Relaxed surfaces of TiPt3 (Pm-3m)

Miller indices refer to the conventional cell with roughly a = 3.9 Å. A slab's termination, or an adsorbate's site, needn't be the most stable one. Unless it was free, the lattice is the bulk crystal's, which may come from another functional.

A (221) slab (48 Pt and 16 Ti atoms), relaxed in r2SCAN:
64
Lattice="5.5449 0 0 0 16.6347 0 0 0 25.1556" pbc="T T F"
Pt 1.432 1.272 7.458
Pt 4.112 1.272 7.458
Pt 2.772 7.258 8.101
Pt 0 15.649 8.084
Ti 0 7.214 8.164
Ti 2.772 15.803 8.212
Pt 1.412 5.018 8.62
Pt 4.133 5.018 8.62
Pt 1.352 13.435 8.7
Pt 4.193 13.435 8.7
Ti 2.772 2.687 9.173
Pt 0 2.754 9.346
Pt 2.772 11.133 9.331
Ti 0 11.184 9.415
Pt 1.357 8.874 9.728
Pt 4.188 8.874 9.728
Pt 1.371 0.464 10.085
Pt 4.174 0.464 10.085
Ti 2.772 6.401 10.46
Pt 0 6.492 10.548
Ti 0 14.742 10.521
Pt 2.772 14.805 10.724
Pt 1.382 4.163 11.283
Pt 4.163 4.163 11.283
Pt 1.389 12.517 11.318
Pt 4.156 12.517 11.318
Ti 2.772 10.13 11.759
Pt 0 10.154 11.824
Ti 0 1.904 11.934
Pt 2.772 1.853 11.964
Pt 1.39 7.857 12.477
Pt 4.155 7.857 12.477
Pt 1.39 16.171 12.679
Pt 4.155 16.171 12.679
Ti 0 5.49 13.222
Pt 2.772 5.54 13.191
Pt 0 13.874 13.331
Ti 2.772 13.898 13.396
Pt 1.389 11.511 13.838
Pt 4.156 11.511 13.838
Pt 1.382 3.23 13.872
Pt 4.163 3.23 13.872
Pt 2.772 9.223 14.432
Pt 0 0.902 14.608
Ti 0 9.286 14.635
Ti 2.772 0.992 14.696
Pt 1.371 6.929 15.071
Pt 4.174 6.929 15.071
Pt 1.357 15.154 15.427
Pt 4.188 15.154 15.427
Ti 0 12.844 15.74
Pt 0 4.639 15.81
Pt 2.772 12.895 15.825
Ti 2.772 4.706 15.982
Pt 1.412 2.375 16.535
Pt 4.133 2.375 16.535
Pt 1.352 10.593 16.455
Pt 4.193 10.593 16.455
Ti 2.772 8.225 16.943
Ti 0 0.18 16.992
Pt 2.772 0.135 17.055
Pt 0 8.378 17.072
Pt 1.432 6.122 17.698
Pt 4.112 6.122 17.698

A (211) slab (42 Pt and 14 Ti atoms), relaxed in r2SCAN:
56
Lattice="5.5449 0 0 0 13.5822 0 0 0 25.9047" pbc="T T F"
Pt 1.404 0.187 7.502
Pt 4.141 0.187 7.502
Pt 2.772 2.367 8.177
Pt 2.772 9.023 8.248
Ti 0 2.216 8.289
Ti 0 9.075 8.327
Pt 1.356 11.313 8.94
Pt 4.189 11.313 8.94
Pt 1.355 4.609 8.995
Pt 4.19 4.609 8.995
Ti 2.772 0.084 9.65
Ti 2.772 6.849 9.571
Pt 0 6.878 9.572
Pt 0 13.537 9.811
Pt 1.384 2.282 10.593
Pt 4.16 2.282 10.593
Pt 1.384 9.057 10.582
Pt 4.161 9.057 10.582
Ti 0 4.565 11.243
Ti 0 11.317 11.285
Pt 2.772 4.518 11.384
Pt 2.772 11.308 11.387
Pt 1.386 6.783 12.117
Pt 4.159 6.783 12.117
Pt 1.382 13.567 12.173
Pt 4.163 13.567 12.173
Pt 0 2.264 12.952
Ti 2.772 2.264 12.952
Pt 0 9.055 12.952
Ti 2.772 9.055 12.952
Pt 1.382 4.543 13.732
Pt 4.163 4.543 13.732
Pt 1.386 11.327 13.788
Pt 4.159 11.327 13.788
Pt 2.772 0.009 14.52
Pt 2.772 6.802 14.518
Ti 0 6.792 14.62
Ti 0 13.545 14.662
Pt 1.384 2.245 15.311
Pt 4.16 2.245 15.311
Pt 1.384 9.052 15.323
Pt 4.161 9.052 15.323
Pt 0 4.573 16.093
Ti 2.772 4.443 16.255
Pt 0 11.231 16.333
Ti 2.772 11.26 16.334
Pt 1.355 13.501 16.91
Pt 4.19 13.501 16.91
Pt 1.356 6.796 16.965
Pt 4.189 6.796 16.965
Ti 0 2.311 17.616
Ti 0 9.034 17.578
Pt 2.772 2.161 17.728
Pt 2.772 9.086 17.657
Pt 1.404 4.341 18.402
Pt 4.141 4.341 18.402
